Relaxed structures from a DFT study of EtNH2 adsorbed on bare NiSi(010), in the setting Pnma, whose b is the shortest axis

They can include metastable forms and reference structures, such as a clean host or a free molecule. Learned potentials proposed many of the starting structures, and made any amorphous part.

A slab (C2H7NNi40Si40), relaxed in r2SCAN+rVV10 with the first 32 atoms held:
90
Lattice="10.1792 0 0 0 11.0949 0 0 0 28" pbc="T T F"
Si 4.181 0.468 5
Si 9.271 0.468 5
Si 1.636 2.305 5
Si 6.726 2.305 5
Ni 5.048 3.819 5
Ni 10.138 3.819 5
Ni 2.503 4.502 5
Ni 7.593 4.502 5
Si 4.181 6.016 5
Si 9.271 6.016 5
Si 1.636 7.853 5
Si 6.726 7.853 5
Ni 5.048 9.367 5
Ni 10.138 9.367 5
Ni 2.503 10.049 5
Ni 7.593 10.049 5
Ni 2.586 1.046 6.674
Ni 7.676 1.046 6.674
Ni 0.041 1.728 6.674
Ni 5.131 1.728 6.674
Si 3.453 3.242 6.674
Si 8.543 3.242 6.674
Si 0.908 5.079 6.674
Si 5.998 5.079 6.674
Ni 2.586 6.593 6.674
Ni 7.676 6.593 6.674
Ni 0.041 7.276 6.674
Ni 5.131 7.276 6.674
Si 3.453 8.79 6.674
Si 8.543 8.79 6.674
Si 0.908 10.627 6.674
Si 5.998 10.627 6.674
Si 4.184 5.856 8.21
Si 9.265 5.869 8.206
Si 1.634 8.016 8.201
Si 6.729 8.004 8.21
Ni 7.56 4.412 8.345
Ni 5.021 9.451 8.344
Ni 10.102 9.461 8.342
Si 4.176 0.553 8.416
Si 9.256 0.566 8.433
Si 1.612 2.211 8.405
Si 6.711 2.205 8.423
Ni 5.032 3.727 8.37
Ni 10.116 3.733 8.381
Ni 2.475 4.396 8.39
Ni 2.483 10.14 8.374
Ni 7.572 10.136 8.37
Ni 2.591 6.622 9.641
Ni 7.677 6.616 9.664
Ni 0.037 7.277 9.653
Ni 5.135 7.253 9.658
Si 5.982 5.148 9.924
Si 0.875 5.186 9.907
Si 3.446 8.72 9.92
Si 8.523 8.736 9.933
Ni 2.541 1.069 10.18
Ni 7.629 1.088 10.24
Ni 5.094 1.665 10.233
Si 3.482 3.278 10.188
Si 8.552 3.299 10.156
Si 0.909 10.549 10.166
Si 6.021 10.539 10.17
Ni 10.173 1.672 10.264
Ni 2.457 4.915 11.483
Ni 7.568 4.912 11.524
Ni 5.013 8.917 11.549
Si 1.573 2.723 11.615
Ni 4.978 4.162 11.606
Ni 10.055 4.182 11.582
Si 4.26 6.383 11.596
Si 9.352 6.417 11.605
Si 1.734 7.479 11.597
Si 6.834 7.483 11.61
Ni 10.099 8.943 11.558
Ni 2.429 9.703 11.588
Ni 7.523 9.712 11.617
Si 4.149 0.006 11.656
Si 9.226 0.05 11.7
Si 6.679 2.733 11.661
H 1.505 1.104 13.438
H 2.98 1.791 13.357
N 1.978 2.01 13.364
H 9.884 3.565 13.82
H 2.117 3.845 14.341
C 1.637 2.882 14.53
C 0.14 3.034 14.678
H 9.82 2.065 14.758
H 2.082 2.438 15.423
H 10.093 3.617 15.571

A slab (C2H7NNi40Si40), relaxed in r2SCAN+rVV10 with the first 32 atoms held:
90
Lattice="10.1792 0 0 0 11.0949 0 0 0 28" pbc="T T F"
Si 4.181 0.468 5
Si 9.271 0.468 5
Si 1.636 2.305 5
Si 6.726 2.305 5
Ni 5.048 3.819 5
Ni 10.138 3.819 5
Ni 2.503 4.502 5
Ni 7.593 4.502 5
Si 4.181 6.016 5
Si 9.271 6.016 5
Si 1.636 7.853 5
Si 6.726 7.853 5
Ni 5.048 9.367 5
Ni 10.138 9.367 5
Ni 2.503 10.049 5
Ni 7.593 10.049 5
Ni 2.586 1.046 6.674
Ni 7.676 1.046 6.674
Ni 0.041 1.728 6.674
Ni 5.131 1.728 6.674
Si 3.453 3.242 6.674
Si 8.543 3.242 6.674
Si 0.908 5.079 6.674
Si 5.998 5.079 6.674
Ni 2.586 6.593 6.674
Ni 7.676 6.593 6.674
Ni 0.041 7.276 6.674
Ni 5.131 7.276 6.674
Si 3.453 8.79 6.674
Si 8.543 8.79 6.674
Si 0.908 10.627 6.674
Si 5.998 10.627 6.674
Si 4.185 5.868 8.213
Si 9.268 5.856 8.204
Si 1.64 8.01 8.212
Si 6.721 7.995 8.209
Ni 2.477 4.42 8.344
Ni 7.558 4.409 8.342
Ni 5.014 9.453 8.341
Si 4.166 0.567 8.422
Si 9.246 0.56 8.404
Si 1.631 2.222 8.415
Si 6.711 2.208 8.432
Ni 5.028 3.735 8.368
Ni 10.118 3.73 8.375
Ni 10.111 9.471 8.388
Ni 2.487 10.141 8.37
Ni 7.571 10.133 8.385
Ni 0.047 7.248 9.647
Ni 2.592 6.616 9.664
Ni 7.671 6.589 9.662
Ni 5.133 7.253 9.672
Si 5.978 5.13 9.936
Si 0.901 5.15 9.92
Si 3.44 8.724 9.927
Si 8.512 8.682 9.907
Si 5.997 10.571 10.15
Ni 2.55 1.108 10.231
Ni 5.085 1.686 10.236
Ni 10.176 1.704 10.175
Si 3.482 3.33 10.166
Si 8.538 3.315 10.164
Si 0.935 10.592 10.187
Ni 7.626 1.1 10.264
Ni 2.47 4.945 11.547
Ni 5.023 8.961 11.531
Ni 10.09 8.961 11.488
Si 9.204 0.054 11.617
Si 1.602 2.767 11.642
Ni 4.979 4.152 11.62
Ni 10.062 4.161 11.584
Ni 7.553 4.915 11.56
Si 4.29 6.381 11.614
Si 9.365 6.383 11.596
Si 1.715 7.492 11.597
Si 6.811 7.464 11.611
Ni 2.433 9.713 11.605
Ni 7.505 9.695 11.566
Si 4.136 0.046 11.667
Si 6.681 2.714 11.709
H 9.225 1.776 13.327
N 9.571 0.81 13.351
H 0.407 0.889 13.46
H 7.903 11.082 14.288
C 8.972 0.069 14.497
H 9.389 10.155 14.466
C 9.24 0.769 15.812
H 8.812 1.774 15.816
H 0.132 0.849 16.008
H 8.788 0.207 16.629

A slab (C2H7NNi40Si40), relaxed in r2SCAN+rVV10 with the first 32 atoms held:
90
Lattice="10.1792 0 0 0 11.0949 0 0 0 28" pbc="T T F"
Si 4.181 0.468 5
Si 9.271 0.468 5
Si 1.636 2.305 5
Si 6.726 2.305 5
Ni 5.048 3.819 5
Ni 10.138 3.819 5
Ni 2.503 4.502 5
Ni 7.593 4.502 5
Si 4.181 6.016 5
Si 9.271 6.016 5
Si 1.636 7.853 5
Si 6.726 7.853 5
Ni 5.048 9.367 5
Ni 10.138 9.367 5
Ni 2.503 10.049 5
Ni 7.593 10.049 5
Ni 2.586 1.046 6.674
Ni 7.676 1.046 6.674
Ni 0.041 1.728 6.674
Ni 5.131 1.728 6.674
Si 3.453 3.242 6.674
Si 8.543 3.242 6.674
Si 0.908 5.079 6.674
Si 5.998 5.079 6.674
Ni 2.586 6.593 6.674
Ni 7.676 6.593 6.674
Ni 0.041 7.276 6.674
Ni 5.131 7.276 6.674
Si 3.453 8.79 6.674
Si 8.543 8.79 6.674
Si 0.908 10.627 6.674
Si 5.998 10.627 6.674
Si 4.186 5.868 8.213
Si 9.268 5.856 8.204
Si 1.639 8.011 8.211
Si 6.721 7.995 8.208
Ni 2.477 4.42 8.343
Ni 7.558 4.409 8.343
Ni 5.015 9.453 8.34
Si 4.166 0.567 8.421
Si 9.246 0.561 8.405
Si 1.631 2.223 8.415
Si 6.711 2.208 8.432
Ni 5.029 3.734 8.368
Ni 10.117 3.73 8.375
Ni 10.111 9.471 8.388
Ni 2.486 10.141 8.371
Ni 7.571 10.134 8.386
Ni 0.047 7.248 9.648
Ni 2.592 6.615 9.661
Ni 7.672 6.59 9.663
Ni 5.134 7.253 9.672
Si 0.901 5.149 9.921
Si 5.978 5.131 9.936
Si 3.442 8.722 9.925
Si 8.512 8.682 9.906
Si 5.997 10.572 10.149
Ni 2.549 1.109 10.231
Ni 5.084 1.687 10.234
Ni 10.175 1.705 10.18
Si 3.479 3.33 10.166
Si 8.539 3.316 10.165
Si 0.933 10.594 10.187
Ni 7.626 1.1 10.263
Ni 2.47 4.945 11.548
Ni 5.023 8.962 11.531
Ni 10.089 8.963 11.488
Si 9.205 0.057 11.624
Si 1.603 2.765 11.646
Ni 4.977 4.154 11.619
Ni 10.062 4.16 11.585
Ni 7.553 4.914 11.56
Si 4.29 6.383 11.614
Si 9.364 6.382 11.596
Si 1.718 7.492 11.594
Si 6.814 7.468 11.613
Ni 2.434 9.714 11.6
Ni 7.506 9.699 11.564
Si 4.136 0.047 11.665
Si 6.677 2.716 11.704
H 9.155 1.791 13.29
N 9.537 0.842 13.36
H 0.367 0.966 13.485
H 9.948 9.341 14.122
H 7.954 10.865 14.206
C 8.943 0.114 14.526
C 9.821 10.052 14.944
H 8.809 0.831 15.338
H 0.63 10.397 15.256
H 9.363 9.526 15.781

A slab (C2H7NNi40Si40), relaxed in r2SCAN+rVV10 with the first 32 atoms held:
90
Lattice="10.1792 0 0 0 11.0949 0 0 0 28" pbc="T T F"
Si 4.181 0.468 5
Si 9.271 0.468 5
Si 1.636 2.305 5
Si 6.726 2.305 5
Ni 5.048 3.819 5
Ni 10.138 3.819 5
Ni 2.503 4.502 5
Ni 7.593 4.502 5
Si 4.181 6.016 5
Si 9.271 6.016 5
Si 1.636 7.853 5
Si 6.726 7.853 5
Ni 5.048 9.367 5
Ni 10.138 9.367 5
Ni 2.503 10.049 5
Ni 7.593 10.049 5
Ni 2.586 1.046 6.674
Ni 7.676 1.046 6.674
Ni 0.041 1.728 6.674
Ni 5.131 1.728 6.674
Si 3.453 3.242 6.674
Si 8.543 3.242 6.674
Si 0.908 5.079 6.674
Si 5.998 5.079 6.674
Ni 2.586 6.593 6.674
Ni 7.676 6.593 6.674
Ni 0.041 7.276 6.674
Ni 5.131 7.276 6.674
Si 3.453 8.79 6.674
Si 8.543 8.79 6.674
Si 0.908 10.627 6.674
Si 5.998 10.627 6.674
Si 4.184 5.864 8.21
Si 9.268 5.855 8.202
Si 1.638 8.012 8.21
Si 6.721 7.997 8.207
Ni 2.475 4.417 8.344
Ni 7.559 4.407 8.344
Ni 5.014 9.454 8.341
Si 4.165 0.567 8.421
Si 9.246 0.562 8.405
Si 1.631 2.22 8.417
Si 6.713 2.206 8.434
Ni 5.029 3.733 8.368
Ni 10.117 3.729 8.376
Ni 10.11 9.473 8.391
Ni 2.485 10.142 8.372
Ni 7.571 10.135 8.385
Ni 0.046 7.249 9.644
Ni 2.59 6.615 9.657
Ni 7.672 6.591 9.658
Ni 5.133 7.252 9.665
Si 5.978 5.133 9.933
Si 0.9 5.15 9.92
Si 3.44 8.719 9.922
Si 8.509 8.682 9.905
Ni 2.547 1.109 10.236
Ni 5.086 1.686 10.231
Ni 10.175 1.7 10.18
Si 3.479 3.33 10.168
Si 8.543 3.319 10.167
Si 0.928 10.593 10.194
Si 6.003 10.568 10.152
Ni 7.63 1.101 10.272
Ni 2.47 4.952 11.549
Ni 5.022 8.953 11.528
Ni 10.083 8.954 11.491
Si 9.193 0.043 11.636
Si 1.599 2.775 11.642
Ni 4.977 4.158 11.619
Ni 10.062 4.168 11.59
Ni 7.551 4.924 11.559
Si 4.289 6.387 11.61
Si 9.366 6.388 11.598
Si 1.713 7.486 11.593
Si 6.806 7.451 11.614
Ni 2.434 9.707 11.598
Ni 7.5 9.68 11.572
Si 4.138 0.04 11.656
Si 6.678 2.724 11.698
H 9.67 1.836 13.21
N 9.499 0.835 13.378
H 1.341 0.376 13.599
H 8.619 0.768 13.89
C 0.433 0.275 14.199
H 0.234 10.303 14.315
H 0.769 2.056 15.372
C 0.561 0.995 15.524
H 1.385 0.569 16.096
H 9.83 0.9 16.122

A slab (C2H7NNi40Si40), relaxed in r2SCAN+rVV10 with the first 32 atoms held:
90
Lattice="10.1792 0 0 0 11.0949 0 0 0 28" pbc="T T F"
Si 4.181 0.468 5
Si 9.271 0.468 5
Si 1.636 2.305 5
Si 6.726 2.305 5
Ni 5.048 3.819 5
Ni 10.138 3.819 5
Ni 2.503 4.502 5
Ni 7.593 4.502 5
Si 4.181 6.016 5
Si 9.271 6.016 5
Si 1.636 7.853 5
Si 6.726 7.853 5
Ni 5.048 9.367 5
Ni 10.138 9.367 5
Ni 2.503 10.049 5
Ni 7.593 10.049 5
Ni 2.586 1.046 6.674
Ni 7.676 1.046 6.674
Ni 0.041 1.728 6.674
Ni 5.131 1.728 6.674
Si 3.453 3.242 6.674
Si 8.543 3.242 6.674
Si 0.908 5.079 6.674
Si 5.998 5.079 6.674
Ni 2.586 6.593 6.674
Ni 7.676 6.593 6.674
Ni 0.041 7.276 6.674
Ni 5.131 7.276 6.674
Si 3.453 8.79 6.674
Si 8.543 8.79 6.674
Si 0.908 10.627 6.674
Si 5.998 10.627 6.674
Si 4.183 5.861 8.2
Si 9.273 5.858 8.203
Si 1.639 8.01 8.205
Si 6.714 8.013 8.207
Ni 2.471 4.417 8.331
Si 4.157 0.566 8.412
Si 9.273 0.563 8.424
Si 1.621 2.217 8.413
Si 6.714 2.215 8.416
Ni 5.03 3.733 8.378
Ni 10.118 3.731 8.363
Ni 7.565 4.41 8.36
Ni 5.001 9.47 8.386
Ni 10.117 9.462 8.37
Ni 2.482 10.136 8.365
Ni 7.582 10.142 8.357
Ni 2.583 6.604 9.637
Ni 7.676 6.612 9.648
Ni 0.045 7.245 9.65
Ni 5.105 7.27 9.653
Si 0.899 5.132 9.926
Si 5.971 5.168 9.919
Si 8.516 8.709 9.91
Si 3.36 8.728 9.997
Ni 2.549 1.122 10.223
Ni 7.647 1.1 10.223
Ni 0.021 1.667 10.243
Ni 5.081 1.689 10.217
Si 3.449 3.336 10.158
Si 8.599 3.314 10.173
Si 1.017 10.513 10.212
Si 6.077 10.555 10.155
Ni 7.559 4.928 11.521
Ni 10.093 8.921 11.51
Ni 5.041 8.955 11.5
Si 4.128 11.074 11.513
Si 9.23 0.013 11.6
Si 6.683 2.752 11.608
Ni 4.971 4.16 11.586
Ni 10.078 4.175 11.623
Ni 2.466 4.952 11.561
Si 4.292 6.387 11.601
Si 9.36 6.394 11.604
Si 1.693 7.397 11.58
Si 6.822 7.459 11.607
Ni 7.534 9.679 11.618
Si 1.609 2.746 11.702
Ni 2.425 9.624 11.842
H 1.524 0.149 13.528
N 1.905 10.313 13.697
H 1.118 9.747 14.005
H 3.961 8.58 14.201
H 3.716 11.037 14.428
C 2.918 10.375 14.777
C 3.466 8.999 15.081
H 2.666 8.314 15.375
H 2.479 10.826 15.674
H 4.189 9.048 15.896

A slab (C2H7NNi40Si40), relaxed in rev-vdW-DF2 with the first 32 atoms held:
90
Lattice="10.2708 0 0 0 11.1947 0 0 0 28.252" pbc="T T F"
Si 4.219 0.472 5.045
Si 9.354 0.472 5.045
Si 1.651 2.326 5.045
Si 6.787 2.326 5.045
Ni 5.093 3.853 5.045
Ni 10.229 3.853 5.045
Ni 2.526 4.543 5.045
Ni 7.661 4.543 5.045
Si 4.219 6.07 5.045
Si 9.354 6.07 5.045
Si 1.651 7.924 5.045
Si 6.787 7.924 5.045
Ni 5.093 9.451 5.045
Ni 10.229 9.451 5.045
Ni 2.526 10.139 5.045
Ni 7.661 10.139 5.045
Ni 2.609 1.055 6.734
Ni 7.745 1.055 6.734
Ni 0.041 1.744 6.734
Ni 5.177 1.744 6.734
Si 3.484 3.271 6.734
Si 8.62 3.271 6.734
Si 0.916 5.125 6.734
Si 6.052 5.125 6.734
Ni 2.609 6.652 6.734
Ni 7.745 6.652 6.734
Ni 0.041 7.341 6.734
Ni 5.177 7.341 6.734
Si 3.484 8.869 6.734
Si 8.62 8.869 6.734
Si 0.916 10.723 6.734
Si 6.052 10.723 6.734
Si 4.197 0.493 8.432
Si 9.34 0.507 8.448
Si 1.62 2.29 8.44
Si 6.767 2.3 8.425
Ni 5.079 3.824 8.408
Ni 10.215 3.83 8.43
Ni 7.641 4.52 8.399
Si 4.203 6.023 8.378
Si 9.332 6.038 8.372
Si 1.633 7.971 8.372
Si 6.771 7.967 8.372
Ni 5.077 9.471 8.406
Ni 10.211 9.484 8.411
Ni 2.509 10.166 8.426
Ni 7.649 10.165 8.411
Ni 2.509 4.502 8.457
Ni 2.606 6.682 9.999
Ni 7.736 6.674 9.99
Ni 5.181 7.31 10.002
Ni 0.025 7.353 9.996
Ni 5.18 1.705 10.143
Si 8.613 3.276 10.123
Si 6.061 5.135 10.067
Si 0.887 5.2 10.052
Si 3.504 8.839 10.064
Si 8.615 8.867 10.076
Si 6.076 10.693 10.134
Ni 2.589 1.073 10.169
Ni 7.723 1.078 10.15
Ni 0.015 1.71 10.214
Si 3.525 3.247 10.157
Si 0.92 10.707 10.156
Ni 10.15 3.998 11.623
Ni 2.482 4.65 11.56
Ni 7.635 4.632 11.634
Ni 5.082 9.325 11.637
Ni 2.502 10.041 11.64
Si 4.255 0.259 11.724
Si 1.603 2.545 11.707
Ni 5.064 3.937 11.669
Si 4.244 6.086 11.72
Si 1.675 7.911 11.72
Si 6.837 7.867 11.743
Ni 10.184 9.367 11.668
Ni 7.606 10.036 11.68
Si 9.305 0.306 11.774
Si 6.788 2.483 11.77
Si 9.351 6.159 11.755
H 1.337 0.9 13.532
H 2.872 1.491 13.513
N 1.877 1.784 13.489
H 9.885 3.357 13.955
H 2.057 3.63 14.462
C 1.557 2.667 14.657
C 0.061 2.849 14.829
H 9.817 1.884 14.959
H 2.01 2.216 15.553
H 10.132 3.471 15.712

A slab (C2H7NNi40Si40), relaxed in vdW-DF2 with the first 32 atoms held:
90
Lattice="10.5823 0 0 0 11.5342 0 0 0 29.1088" pbc="T T F"
Si 4.347 0.486 5.198
Si 9.638 0.486 5.198
Si 1.701 2.396 5.198
Si 6.992 2.396 5.198
Ni 5.248 3.97 5.198
Ni 10.54 3.97 5.198
Ni 2.602 4.68 5.198
Ni 7.894 4.68 5.198
Si 4.347 6.254 5.198
Si 9.638 6.254 5.198
Si 1.701 8.164 5.198
Si 6.992 8.164 5.198
Ni 5.248 9.738 5.198
Ni 10.54 9.738 5.198
Ni 2.602 10.447 5.198
Ni 7.894 10.447 5.198
Ni 2.688 1.087 6.938
Ni 7.98 1.087 6.938
Ni 0.043 1.796 6.938
Ni 5.334 1.796 6.938
Si 3.59 3.37 6.938
Si 8.881 3.37 6.938
Si 0.944 5.28 6.938
Si 6.236 5.28 6.938
Ni 2.688 6.854 6.938
Ni 7.98 6.854 6.938
Ni 0.043 7.564 6.938
Ni 5.334 7.564 6.938
Si 3.59 9.138 6.938
Si 8.881 9.138 6.938
Si 0.944 11.048 6.938
Si 6.236 11.048 6.938
Si 6.963 2.408 8.644
Ni 5.254 3.985 8.65
Ni 7.893 4.646 8.648
Si 4.312 6.215 8.637
Si 9.597 6.234 8.635
Si 1.665 8.2 8.633
Si 6.958 8.199 8.632
Si 4.309 0.471 8.651
Si 9.614 0.484 8.676
Si 1.655 2.397 8.655
Ni 10.543 3.992 8.673
Ni 2.606 4.626 8.712
Ni 5.25 9.771 8.659
Ni 10.542 9.78 8.662
Ni 2.604 10.429 8.671
Ni 7.899 10.429 8.66
Ni 7.946 6.911 10.339
Ni 0.003 7.549 10.344
Ni 5.308 7.5 10.346
Ni 2.65 1.137 10.418
Ni 7.947 1.137 10.397
Ni 5.324 1.735 10.378
Si 3.65 3.302 10.427
Si 8.879 3.322 10.387
Si 6.262 5.319 10.376
Si 0.924 5.384 10.356
Ni 2.658 6.911 10.352
Si 3.62 9.079 10.373
Si 8.896 9.111 10.385
Si 0.96 11.081 10.421
Si 6.265 11.078 10.405
Ni 0 1.73 10.481
Ni 2.567 4.708 11.827
Ni 5.244 4.014 11.938
Ni 10.469 4.072 11.875
Ni 7.878 4.677 11.909
Ni 5.245 9.704 11.905
Ni 10.507 9.753 11.947
Ni 2.6 10.392 11.905
Ni 7.855 10.384 11.944
Si 4.374 0.304 12.043
Si 1.632 2.606 12.009
Si 9.565 0.348 12.122
Si 6.984 2.526 12.106
Si 4.333 6.152 12.052
Si 9.6 6.213 12.091
Si 6.995 8.228 12.065
Si 1.685 8.274 12.055
H 1.37 0.969 13.935
H 2.9 1.538 13.885
N 1.916 1.837 13.862
H 10.202 3.361 14.482
H 2.088 3.702 14.831
C 1.629 2.738 15.057
C 0.129 2.879 15.319
H 10.245 1.906 15.492
H 2.139 2.305 15.921
H 10.557 3.495 16.207
